Relaxed crystal structures

Sr5Cr5O14 (Cm), relaxed in r2SCAN:
{"group": "Cm", "cell": {"a": 9.519, "b": 5.497, "c": 11.905, "beta": 105.56}, "sites": [["Sr", "2a", 0.988, 0, 0], ["Sr", "2a", 0.2105, 0, 0.579], ["Sr", "2a", 0.8241, 0, 0.4198], ["Sr", "2a", 0.4219, 0, 0.2275], ["Sr", "2a", 0.6032, 0, 0.7714], ["Cr", "2a", 0.5169, 0, 0.4994], ["Cr", "2a", 0.1152, 0, 0.3042], ["Cr", "2a", 0.912, 0, 0.6947], ["Cr", "2a", 0.3016, 0, 0.8699], ["Cr", "2a", 0.7198, 0, 0.1287], ["O", "2a", 0.3888, 0, 0.0139], ["O", "2a", 0.7084, 0, 0.9843], ["O", "2a", 0.111, 0, 0.8223], ["O", "4b", 0.859, 0.2492, 0.8034], ["O", "2a", 0.9073, 0, 0.1989], ["O", "4b", 0.1533, 0.2436, 0.1846], ["O", "2a", 0.3149, 0, 0.3979], ["O", "4b", 0.0667, 0.2508, 0.3988], ["O", "2a", 0.7163, 0, 0.5985], ["O", "4b", 0.9681, 0.2481, 0.6014]]}

Sc2V3O8 (C2), relaxed in r2SCAN:
{"group": "C2", "cell": {"a": 10.233, "b": 5.931, "c": 6.052, "beta": 124.09}, "sites": [["Sc", "2a", 0, 0, 0], ["Sc", "2b", 0, 0.4981, 0.5], ["V", "2a", 0, 0.4951, 0], ["V", "4c", 0.2495, 0.7147, 0.0296], ["O", "4c", 0.0142, 0.7293, 0.7817], ["O", "4c", 0.017, 0.2558, 0.7764], ["O", "4c", 0.2326, 0.4727, 0.1954], ["O", "4c", 0.2497, 0.9867, 0.2165]]}
